Relaxed structures from a DFT study of the reaction O-H* + InEt3 → O-InEt2* + C2H6 (first ligand exchange) on hydroxylated rutile SnO2(110), with 4.7 terminal OH and 4.7 bridging OH per nm²

They can include metastable forms and reference structures, such as a clean host or a free molecule. Learned potentials proposed many of the starting structures, and made any amorphous part.

A slab (C6H39InO108Sn48), relaxed in r2SCAN+rVV10 with the first 90 atoms held:
202
Lattice="11.7086 0 0 4.0184 10.9974 0 0 0 32.5" pbc="T T F"
H 0.828 0.143 6.004
H 3.453 1.976 6.006
H 6.062 3.806 6
H 8.692 5.643 6.003
H 11.317 7.475 6.007
H 13.927 9.304 6.001
O 2.922 1.295 6.444
O 5.537 3.125 6.444
O 8.164 4.962 6.444
O 10.786 6.794 6.445
O 13.402 8.622 6.445
O 4.319 10.459 6.444
H 6.565 1.755 6.693
H 9.187 3.588 6.692
H 11.807 5.422 6.694
H 2.718 7.256 6.695
H 5.341 9.089 6.694
H 7.963 10.921 6.693
O 7.095 1.01 7.107
O 9.716 2.843 7.107
O 12.337 4.676 7.109
O 3.249 6.51 7.108
O 5.871 8.343 7.108
O 8.492 10.176 7.108
O 9.669 0.12 8.24
O 12.29 1.953 8.241
O 3.202 3.786 8.242
O 5.824 5.619 8.24
O 8.445 7.452 8.241
O 11.066 9.284 8.242
Sn 2.659 1.777 8.392
Sn 5.279 3.61 8.392
Sn 7.901 5.443 8.391
Sn 10.522 7.275 8.392
Sn 13.143 9.109 8.392
Sn 4.056 10.942 8.392
Sn 8.5 1.793 8.464
Sn 11.122 3.626 8.466
Sn 2.034 5.459 8.466
Sn 4.655 7.292 8.465
Sn 7.277 9.125 8.466
Sn 9.898 10.958 8.466
O 4.719 1.633 8.638
O 7.339 3.466 8.635
O 9.961 5.299 8.638
O 12.582 7.132 8.639
O 3.494 8.965 8.635
O 6.116 10.798 8.637
O 7.262 0.776 9.745
O 9.883 2.609 9.745
O 12.504 4.442 9.746
O 3.417 6.274 9.745
O 6.038 8.107 9.745
O 8.659 9.94 9.746
O 11.658 0.071 10.449
O 2.571 1.904 10.45
O 5.192 3.738 10.449
O 7.813 5.571 10.449
O 10.434 7.403 10.45
O 13.055 9.236 10.45
Sn 1.314 0.911 11.747
O 5.114 1.058 11.712
Sn 3.936 2.744 11.747
O 7.735 2.891 11.712
Sn 6.556 4.577 11.747
O 10.356 4.724 11.713
Sn 9.178 6.41 11.747
O 12.977 6.557 11.713
Sn 11.799 8.243 11.747
O 3.89 8.39 11.713
Sn 14.42 10.076 11.748
O 6.511 10.223 11.714
Sn 7.173 0.905 11.802
Sn 9.794 2.737 11.802
Sn 12.415 4.57 11.802
Sn 3.328 6.403 11.802
Sn 5.949 8.236 11.802
Sn 8.57 10.069 11.803
O 9.226 0.759 11.857
O 11.847 2.592 11.857
O 2.76 4.425 11.858
O 5.381 6.258 11.858
O 8.002 8.091 11.858
O 10.623 9.924 11.857
O 2.657 1.782 13.054
O 5.278 3.615 13.054
O 7.899 5.448 13.054
O 10.52 7.281 13.055
O 13.141 9.114 13.055
O 4.054 10.947 13.054
O 9.745 2.809 13.85
O 12.363 4.64 13.85
O 3.278 6.475 13.848
O 5.899 8.309 13.85
O 7.122 0.974 13.85
O 8.522 10.141 13.852
O 3.174 3.83 15.049
O 5.797 5.666 15.048
O 8.417 7.497 15.045
Sn 11.696 0.02 15.101
O 9.644 0.164 15.053
Sn 2.608 1.851 15.101
O 12.264 1.997 15.05
Sn 5.228 3.686 15.097
Sn 7.851 5.518 15.099
Sn 13.706 5.511 15.15
Sn 10.47 7.35 15.099
Sn 13.091 9.184 15.097
O 11.037 9.329 15.052
Sn 5.843 0.013 15.162
O 4.665 1.698 15.189
Sn 8.466 1.846 15.153
O 7.288 3.533 15.194
Sn 11.087 3.678 15.159
O 9.909 5.364 15.192
O 12.529 7.197 15.193
Sn 4.622 7.347 15.153
O 3.443 9.031 15.194
Sn 7.244 9.177 15.152
O 6.064 10.862 15.2
O 3.361 6.354 16.445
O 7.214 0.849 16.453
O 9.834 2.679 16.454
O 12.454 4.52 16.459
O 5.988 8.193 16.459
O 8.594 10.016 16.464
O 11.622 0.139 17.166
O 2.521 1.966 17.163
O 5.139 3.811 17.151
O 7.763 5.655 17.158
O 10.378 7.477 17.158
O 13.008 9.302 17.155
O 5.061 1.123 18.235
O 7.689 2.954 18.258
O 10.304 4.783 18.261
O 12.934 6.62 18.281
O 3.845 8.457 18.269
Sn 1.283 0.965 18.45
Sn 3.906 2.794 18.435
Sn 6.527 4.62 18.428
Sn 9.147 6.456 18.441
Sn 11.765 8.29 18.434
Sn 14.382 10.126 18.427
O 6.456 10.272 18.368
Sn 7.121 0.979 18.508
Sn 9.745 2.808 18.511
Sn 12.364 4.642 18.518
Sn 3.278 6.471 18.491
Sn 5.904 8.29 18.513
Sn 8.528 10.148 18.523
O 5.352 6.287 18.629
O 10.603 9.963 18.649
O 9.199 0.801 18.659
O 11.822 2.633 18.665
O 2.735 4.47 18.67
O 7.975 8.138 18.703
O 2.685 1.759 19.803
O 5.314 3.571 19.786
O 7.923 5.41 19.794
O 10.563 7.231 19.788
O 13.166 9.086 19.794
O 4.057 10.932 19.806
H 3.214 1.034 20.244
H 5.849 2.825 20.201
H 8.452 4.667 20.214
H 11.092 6.482 20.208
H 13.69 8.35 20.219
H 4.548 10.218 20.276
O 6.843 1.459 20.45
O 3.087 7.006 20.444
O 9.486 3.299 20.458
O 12.083 5.12 20.462
O 5.495 8.543 20.51
O 8.38 10.735 20.456
H 4.729 7.954 20.684
H 6.241 0.805 20.84
H 8.98 2.614 20.917
H 11.533 4.447 20.89
H 2.716 6.301 20.99
H 8.219 10.017 21.083
H 8.794 8.161 21.287
H 5.304 5.717 21.518
H 1.895 0.197 22.165
H 8.497 5.971 22.428
C 8.566 8.147 22.356
H 15.297 10.127 22.444
C 5.33 5.608 22.604
In 6.427 8.556 22.669
H 10.088 6.637 22.792
H 9.154 8.953 22.81
H 4.579 4.849 22.864
H 6.306 5.187 22.856
C 9.011 6.797 22.923
C 5.645 10.586 23.037
H 4.067 7.294 23.151
C 5.085 6.931 23.322
C 4.138 10.594 23.269
H 11.427 0.61 23.378
H 2.155 0.025 23.889
H 8.803 6.708 23.992
H 3.871 10.04 24.172
H 5.196 6.821 24.405

A slab (C6H39InO108Sn48), relaxed in r2SCAN+rVV10 with the first 90 atoms held:
202
Lattice="11.7086 0 0 4.0184 10.9974 0 0 0 32.5" pbc="T T F"
H 0.828 0.143 6.004
H 3.453 1.976 6.006
H 6.062 3.806 6
H 8.692 5.643 6.003
H 11.317 7.475 6.007
H 13.927 9.304 6.001
O 2.922 1.295 6.444
O 5.537 3.125 6.444
O 8.164 4.962 6.444
O 10.786 6.794 6.445
O 13.402 8.622 6.445
O 4.319 10.459 6.444
H 6.565 1.755 6.693
H 9.187 3.588 6.692
H 11.807 5.422 6.694
H 2.718 7.256 6.695
H 5.341 9.089 6.694
H 7.963 10.921 6.693
O 7.095 1.01 7.107
O 9.716 2.843 7.107
O 12.337 4.676 7.109
O 3.249 6.51 7.108
O 5.871 8.343 7.108
O 8.492 10.176 7.108
O 9.669 0.12 8.24
O 12.29 1.953 8.241
O 3.202 3.786 8.242
O 5.824 5.619 8.24
O 8.445 7.452 8.241
O 11.066 9.284 8.242
Sn 2.659 1.777 8.392
Sn 5.279 3.61 8.392
Sn 7.901 5.443 8.391
Sn 10.522 7.275 8.392
Sn 13.143 9.109 8.392
Sn 4.056 10.942 8.392
Sn 8.5 1.793 8.464
Sn 11.122 3.626 8.466
Sn 2.034 5.459 8.466
Sn 4.655 7.292 8.465
Sn 7.277 9.125 8.466
Sn 9.898 10.958 8.466
O 4.719 1.633 8.638
O 7.339 3.466 8.635
O 9.961 5.299 8.638
O 12.582 7.132 8.639
O 3.494 8.965 8.635
O 6.116 10.798 8.637
O 7.262 0.776 9.745
O 9.883 2.609 9.745
O 12.504 4.442 9.746
O 3.417 6.274 9.745
O 6.038 8.107 9.745
O 8.659 9.94 9.746
O 11.658 0.071 10.449
O 2.571 1.904 10.45
O 5.192 3.738 10.449
O 7.813 5.571 10.449
O 10.434 7.403 10.45
O 13.055 9.236 10.45
Sn 1.314 0.911 11.747
O 5.114 1.058 11.712
Sn 3.936 2.744 11.747
O 7.735 2.891 11.712
Sn 6.556 4.577 11.747
O 10.356 4.724 11.713
Sn 9.178 6.41 11.747
O 12.977 6.557 11.713
Sn 11.799 8.243 11.747
O 3.89 8.39 11.713
Sn 14.42 10.076 11.748
O 6.511 10.223 11.714
Sn 7.173 0.905 11.802
Sn 9.794 2.737 11.802
Sn 12.415 4.57 11.802
Sn 3.328 6.403 11.802
Sn 5.949 8.236 11.802
Sn 8.57 10.069 11.803
O 9.226 0.759 11.857
O 11.847 2.592 11.857
O 2.76 4.425 11.858
O 5.381 6.258 11.858
O 8.002 8.091 11.858
O 10.623 9.924 11.857
O 2.657 1.782 13.054
O 5.278 3.615 13.054
O 7.899 5.448 13.054
O 10.52 7.281 13.055
O 13.141 9.114 13.055
O 4.054 10.947 13.054
O 7.125 0.976 13.853
O 9.743 2.807 13.854
O 12.365 4.641 13.851
O 3.277 6.475 13.851
O 5.901 8.309 13.854
O 8.519 10.139 13.854
Sn 5.845 0.012 15.15
Sn 11.695 0.018 15.098
O 9.641 0.164 15.06
Sn 2.607 1.852 15.099
O 12.263 1.997 15.06
Sn 5.229 3.684 15.097
O 3.175 3.831 15.056
Sn 7.85 5.517 15.096
O 5.796 5.664 15.054
Sn 4.622 7.345 15.149
Sn 10.47 7.351 15.097
O 8.416 7.497 15.059
Sn 13.093 9.184 15.099
O 11.041 9.329 15.056
O 4.666 1.698 15.207
Sn 8.466 1.846 15.161
O 7.287 3.53 15.197
Sn 11.086 3.679 15.154
O 9.909 5.366 15.201
Sn 13.708 5.512 15.151
O 12.53 7.198 15.204
O 3.441 9.029 15.204
Sn 7.241 9.178 15.162
O 6.065 10.864 15.199
O 7.204 0.846 16.463
O 9.832 2.688 16.463
O 12.451 4.522 16.456
O 3.365 6.357 16.456
O 5.97 8.193 16.466
O 8.616 10.014 16.462
O 11.613 0.13 17.162
O 2.521 1.976 17.168
O 5.143 3.809 17.162
O 7.762 5.64 17.155
O 10.384 7.479 17.163
O 13.007 9.308 17.17
O 5.063 1.112 18.323
O 7.68 2.952 18.262
O 10.318 4.79 18.288
O 12.938 6.624 18.294
O 3.829 8.442 18.347
O 6.477 10.303 18.265
Sn 1.276 0.96 18.438
Sn 3.906 2.79 18.435
Sn 6.526 4.627 18.435
Sn 9.144 6.453 18.431
Sn 11.764 8.29 18.434
Sn 14.385 10.131 18.444
Sn 7.127 0.978 18.513
Sn 9.743 2.812 18.518
Sn 12.37 4.638 18.504
Sn 3.289 6.459 18.502
Sn 5.895 8.314 18.517
Sn 8.519 10.128 18.511
O 9.201 0.801 18.663
O 11.822 2.636 18.677
O 2.736 4.458 18.651
O 5.355 6.302 18.684
O 7.969 8.117 18.657
O 10.596 9.967 18.719
O 2.669 1.766 19.813
O 5.302 3.585 19.8
O 7.943 5.394 19.786
O 10.542 7.252 19.806
O 13.145 9.097 19.815
O 4.078 10.915 19.802
H 5.834 2.854 20.226
H 8.473 4.644 20.203
H 11.07 6.512 20.222
H 4.601 10.158 20.214
H 3.158 1.066 20.303
H 13.653 8.38 20.264
O 6.946 1.518 20.467
O 9.463 3.287 20.464
O 12.171 5.156 20.462
O 2.952 6.768 20.507
O 5.573 8.792 20.458
O 8.131 10.422 20.487
H 13.948 6.149 20.761
H 6.406 9.145 20.811
H 8.883 2.623 20.869
H 6.588 0.814 21.018
H 11.739 4.456 20.97
H 8.791 10.034 21.07
H 6.585 6.578 21.424
H 2.856 4.093 21.548
H 14.695 9.464 22.035
H 6.169 4.252 22.235
C 6.257 6.409 22.449
In 4.152 7.043 22.491
C 3.02 4.041 22.626
H 4.025 3.643 22.783
H 5.319 10.112 22.797
H 7.68 4.83 22.928
C 6.596 5 22.907
H 2.315 3.29 23.011
C 3.417 9.052 22.954
H 6.755 7.158 23.076
H 13.529 5.776 23.187
C 2.834 5.382 23.305
C 4.488 9.995 23.499
H 0.077 0 23.698
H 14.297 8.962 23.663
H 6.22 4.785 23.911
H 3.069 5.348 24.372
H 4.915 9.627 24.436

A slab (C6H39InO108Sn48), relaxed in r2SCAN+rVV10 with the first 90 atoms held:
202
Lattice="11.7086 0 0 4.0184 10.9974 0 0 0 32.5" pbc="T T F"
H 0.828 0.143 6.004
H 3.453 1.976 6.006
H 6.062 3.806 6
H 8.692 5.643 6.003
H 11.317 7.475 6.007
H 13.927 9.304 6.001
O 2.922 1.295 6.444
O 5.537 3.125 6.444
O 8.164 4.962 6.444
O 10.786 6.794 6.445
O 13.402 8.622 6.445
O 4.319 10.459 6.444
H 6.565 1.755 6.693
H 9.187 3.588 6.692
H 11.807 5.422 6.694
H 2.718 7.256 6.695
H 5.341 9.089 6.694
H 7.963 10.921 6.693
O 7.095 1.01 7.107
O 9.716 2.843 7.107
O 12.337 4.676 7.109
O 3.249 6.51 7.108
O 5.871 8.343 7.108
O 8.492 10.176 7.108
O 9.669 0.12 8.24
O 12.29 1.953 8.241
O 3.202 3.786 8.242
O 5.824 5.619 8.24
O 8.445 7.452 8.241
O 11.066 9.284 8.242
Sn 2.659 1.777 8.392
Sn 5.279 3.61 8.392
Sn 7.901 5.443 8.391
Sn 10.522 7.275 8.392
Sn 13.143 9.109 8.392
Sn 4.056 10.942 8.392
Sn 8.5 1.793 8.464
Sn 11.122 3.626 8.466
Sn 2.034 5.459 8.466
Sn 4.655 7.292 8.465
Sn 7.277 9.125 8.466
Sn 9.898 10.958 8.466
O 4.719 1.633 8.638
O 7.339 3.466 8.635
O 9.961 5.299 8.638
O 12.582 7.132 8.639
O 3.494 8.965 8.635
O 6.116 10.798 8.637
O 7.262 0.776 9.745
O 9.883 2.609 9.745
O 12.504 4.442 9.746
O 3.417 6.274 9.745
O 6.038 8.107 9.745
O 8.659 9.94 9.746
O 11.658 0.071 10.449
O 2.571 1.904 10.45
O 5.192 3.738 10.449
O 7.813 5.571 10.449
O 10.434 7.403 10.45
O 13.055 9.236 10.45
Sn 1.314 0.911 11.747
O 5.114 1.058 11.712
Sn 3.936 2.744 11.747
O 7.735 2.891 11.712
Sn 6.556 4.577 11.747
O 10.356 4.724 11.713
Sn 9.178 6.41 11.747
O 12.977 6.557 11.713
Sn 11.799 8.243 11.747
O 3.89 8.39 11.713
Sn 14.42 10.076 11.748
O 6.511 10.223 11.714
Sn 7.173 0.905 11.802
Sn 9.794 2.737 11.802
Sn 12.415 4.57 11.802
Sn 3.328 6.403 11.802
Sn 5.949 8.236 11.802
Sn 8.57 10.069 11.803
O 9.226 0.759 11.857
O 11.847 2.592 11.857
O 2.76 4.425 11.858
O 5.381 6.258 11.858
O 8.002 8.091 11.858
O 10.623 9.924 11.857
O 2.657 1.782 13.054
O 5.278 3.615 13.054
O 7.899 5.448 13.054
O 10.52 7.281 13.055
O 13.141 9.114 13.055
O 4.054 10.947 13.054
O 7.126 0.974 13.861
O 9.746 2.805 13.861
O 12.363 4.637 13.859
O 3.273 6.473 13.853
O 5.904 8.311 13.855
O 8.522 10.14 13.86
Sn 11.697 0.017 15.095
O 9.642 0.162 15.084
Sn 2.61 1.851 15.098
O 12.265 1.997 15.084
Sn 5.23 3.683 15.097
O 3.176 3.831 15.075
Sn 7.851 5.515 15.095
Sn 13.705 5.509 15.149
O 5.795 5.664 15.069
Sn 4.622 7.345 15.133
Sn 10.472 7.349 15.096
O 8.417 7.498 15.077
Sn 13.092 9.182 15.097
O 11.039 9.327 15.077
Sn 5.846 0.013 15.156
O 4.667 1.698 15.224
Sn 8.466 1.845 15.164
O 7.286 3.53 15.217
Sn 11.086 3.679 15.163
O 9.909 5.365 15.219
O 12.531 7.196 15.22
O 3.442 9.028 15.221
Sn 7.245 9.18 15.157
O 6.066 10.862 15.216
O 7.202 0.844 16.48
O 9.832 2.688 16.478
O 12.453 4.533 16.479
O 3.365 6.364 16.461
O 5.965 8.194 16.465
O 8.604 10.023 16.482
O 11.623 0.12 17.176
O 2.532 1.967 17.182
O 5.137 3.812 17.18
O 7.76 5.642 17.168
O 10.391 7.475 17.179
O 13.009 9.293 17.185
O 7.68 2.947 18.287
O 10.319 4.79 18.314
O 6.456 10.286 18.336
Sn 1.275 0.97 18.443
O 5.065 1.109 18.376
Sn 3.906 2.788 18.449
Sn 6.532 4.619 18.44
Sn 9.145 6.45 18.438
O 12.956 6.632 18.37
O 3.842 8.443 18.42
Sn 14.381 10.133 18.439
Sn 7.132 0.973 18.523
Sn 9.746 2.81 18.524
Sn 12.371 4.641 18.525
Sn 3.3 6.448 18.486
Sn 5.906 8.298 18.494
Sn 11.757 8.292 18.451
Sn 8.515 10.125 18.526
O 9.205 0.798 18.677
O 11.823 2.637 18.698
O 2.74 4.461 18.699
O 5.362 6.3 18.72
O 7.966 8.114 18.677
O 10.589 9.964 18.762
O 2.669 1.757 19.838
O 5.302 3.583 19.829
O 7.943 5.39 19.808
O 10.542 7.247 19.829
O 13.143 9.111 19.842
O 4.058 10.937 19.829
H 8.48 4.636 20.21
H 11.071 6.504 20.236
H 4.57 10.207 20.249
H 3.165 1.027 20.28
H 5.827 2.851 20.252
H 13.649 8.391 20.271
O 6.988 1.504 20.494
O 9.46 3.275 20.482
O 12.154 5.116 20.501
O 3.083 6.769 20.543
O 5.649 8.709 20.525
O 8.056 10.383 20.514
H 8.847 2.618 20.848
H 6.485 9.129 20.813
H 11.624 4.434 20.937
H 2.418 6.138 20.868
H 6.804 0.758 21.071
H 8.811 10.228 21.09
H 2.601 4.092 21.638
H 6.993 6.458 21.671
In 4.571 7.413 22.096
H 14.454 9.423 22.144
H 5.916 4.236 22.16
C 6.381 6.315 22.562
H 4.951 10.586 22.645
C 2.857 4.049 22.698
H 3.822 3.554 22.805
C 3.415 9.056 22.926
C 6.347 4.846 22.953
H 7.359 4.47 23.141
H 2.103 3.388 23.153
H 13.711 6.052 23.168
C 2.836 5.379 23.349
H 6.831 6.916 23.36
C 4.309 10.188 23.435
H 14.488 8.671 23.728
H 11.411 0.031 23.816
H 5.764 4.67 23.861
H 4.962 9.857 24.247
H 3.404 5.552 24.257

A slab (C6H39InO108Sn48), relaxed in r2SCAN+rVV10 with the first 90 atoms held:
202
Lattice="11.7086 0 0 4.0184 10.9974 0 0 0 32.5" pbc="T T F"
H 0.828 0.143 6.004
H 3.453 1.976 6.006
H 6.062 3.806 6
H 8.692 5.643 6.003
H 11.317 7.475 6.007
H 13.927 9.304 6.001
O 2.922 1.295 6.444
O 5.537 3.125 6.444
O 8.164 4.962 6.444
O 10.786 6.794 6.445
O 13.402 8.622 6.445
O 4.319 10.459 6.444
H 6.565 1.755 6.693
H 9.187 3.588 6.692
H 11.807 5.422 6.694
H 2.718 7.256 6.695
H 5.341 9.089 6.694
H 7.963 10.921 6.693
O 7.095 1.01 7.107
O 9.716 2.843 7.107
O 12.337 4.676 7.109
O 3.249 6.51 7.108
O 5.871 8.343 7.108
O 8.492 10.176 7.108
O 9.669 0.12 8.24
O 12.29 1.953 8.241
O 3.202 3.786 8.242
O 5.824 5.619 8.24
O 8.445 7.452 8.241
O 11.066 9.284 8.242
Sn 2.659 1.777 8.392
Sn 5.279 3.61 8.392
Sn 7.901 5.443 8.391
Sn 10.522 7.275 8.392
Sn 13.143 9.109 8.392
Sn 4.056 10.942 8.392
Sn 8.5 1.793 8.464
Sn 11.122 3.626 8.466
Sn 2.034 5.459 8.466
Sn 4.655 7.292 8.465
Sn 7.277 9.125 8.466
Sn 9.898 10.958 8.466
O 4.719 1.633 8.638
O 7.339 3.466 8.635
O 9.961 5.299 8.638
O 12.582 7.132 8.639
O 3.494 8.965 8.635
O 6.116 10.798 8.637
O 7.262 0.776 9.745
O 9.883 2.609 9.745
O 12.504 4.442 9.746
O 3.417 6.274 9.745
O 6.038 8.107 9.745
O 8.659 9.94 9.746
O 11.658 0.071 10.449
O 2.571 1.904 10.45
O 5.192 3.738 10.449
O 7.813 5.571 10.449
O 10.434 7.403 10.45
O 13.055 9.236 10.45
Sn 1.314 0.911 11.747
O 5.114 1.058 11.712
Sn 3.936 2.744 11.747
O 7.735 2.891 11.712
Sn 6.556 4.577 11.747
O 10.356 4.724 11.713
Sn 9.178 6.41 11.747
O 12.977 6.557 11.713
Sn 11.799 8.243 11.747
O 3.89 8.39 11.713
Sn 14.42 10.076 11.748
O 6.511 10.223 11.714
Sn 7.173 0.905 11.802
Sn 9.794 2.737 11.802
Sn 12.415 4.57 11.802
Sn 3.328 6.403 11.802
Sn 5.949 8.236 11.802
Sn 8.57 10.069 11.803
O 9.226 0.759 11.857
O 11.847 2.592 11.857
O 2.76 4.425 11.858
O 5.381 6.258 11.858
O 8.002 8.091 11.858
O 10.623 9.924 11.857
O 2.657 1.782 13.054
O 5.278 3.615 13.054
O 7.899 5.448 13.054
O 10.52 7.281 13.055
O 13.141 9.114 13.055
O 4.054 10.947 13.054
O 7.125 0.975 13.849
O 9.742 2.807 13.849
O 12.366 4.642 13.848
O 3.278 6.476 13.849
O 8.52 10.138 13.85
O 5.9 8.308 13.851
O 9.643 0.164 15.05
O 12.262 1.996 15.05
O 3.176 3.833 15.048
O 5.796 5.663 15.045
Sn 11.695 0.018 15.102
Sn 2.607 1.853 15.098
Sn 5.229 3.685 15.1
Sn 11.085 3.677 15.15
Sn 7.849 5.517 15.099
Sn 10.47 7.351 15.096
O 8.415 7.496 15.051
Sn 13.094 9.184 15.101
O 11.042 9.328 15.053
Sn 5.845 0.013 15.153
O 4.666 1.7 15.192
Sn 8.466 1.845 15.159
O 7.288 3.531 15.191
O 9.907 5.364 15.192
Sn 13.71 5.514 15.154
O 12.531 7.198 15.192
Sn 4.622 7.344 15.151
O 3.443 9.029 15.198
Sn 7.24 9.178 15.161
O 6.063 10.863 15.19
O 12.45 4.518 16.445
O 7.213 0.847 16.454
O 9.833 2.686 16.457
O 3.365 6.362 16.459
O 5.973 8.183 16.462
O 8.61 10.015 16.451
O 11.608 0.132 17.166
O 2.518 1.98 17.153
O 5.142 3.819 17.157
O 7.757 5.642 17.157
O 10.387 7.467 17.152
O 13.02 9.303 17.163
O 6.458 10.286 18.237
O 5.067 1.121 18.258
O 7.684 2.95 18.262
O 10.313 4.785 18.278
O 12.929 6.621 18.263
Sn 1.287 0.959 18.436
Sn 3.906 2.789 18.431
Sn 6.526 4.622 18.441
Sn 9.146 6.455 18.432
Sn 11.76 8.292 18.424
O 3.838 8.442 18.368
Sn 7.122 0.976 18.512
Sn 9.744 2.808 18.517
Sn 12.367 4.635 18.491
Sn 3.279 6.463 18.515
Sn 5.911 8.31 18.519
Sn 8.518 10.143 18.507
Sn 14.387 10.128 18.452
O 2.734 4.459 18.636
O 7.987 8.129 18.637
O 9.201 0.799 18.665
O 11.823 2.633 18.665
O 5.35 6.302 18.695
O 10.595 9.965 18.655
O 2.692 1.742 19.791
O 5.303 3.578 19.794
O 7.939 5.403 19.789
O 10.547 7.249 19.791
O 13.138 9.094 19.803
O 4.083 10.924 19.806
H 3.228 0.993 20.201
H 5.832 2.839 20.22
H 8.466 4.657 20.211
H 11.073 6.513 20.214
H 13.63 8.366 20.257
H 4.602 10.206 20.261
O 12.175 5.157 20.443
O 8.236 10.621 20.449
O 6.868 1.466 20.458
O 9.471 3.288 20.462
O 2.851 6.76 20.507
O 5.786 8.869 20.455
H 13.832 6.134 20.706
H 7.634 9.964 20.835
H 6.363 0.782 20.92
H 8.932 2.611 20.896
H 11.757 4.468 20.976
H 5.649 8.139 21.075
H 5.945 6.161 21.267
H 14.752 9.541 21.918
C 5.776 6.217 22.347
H 5.194 4.126 22.564
H 6.931 4.389 22.709
H 12.194 6.649 22.749
H 6.538 6.895 22.747
In 3.746 7.004 22.679
H 2.209 4.75 22.754
H 5.391 9.891 22.839
C 5.949 4.818 22.944
C 15.043 9.154 22.901
H 0.237 0.037 23.547
C 2.253 5.583 23.463
H 14.157 9.262 23.533
C 4.498 9.968 23.466
C 12.587 6.211 23.671
H 5.857 4.828 24.032
H 11.845 5.483 24.02
H 2.644 5.172 24.399
H 12.62 7.013 24.412
H 4.782 9.629 24.465
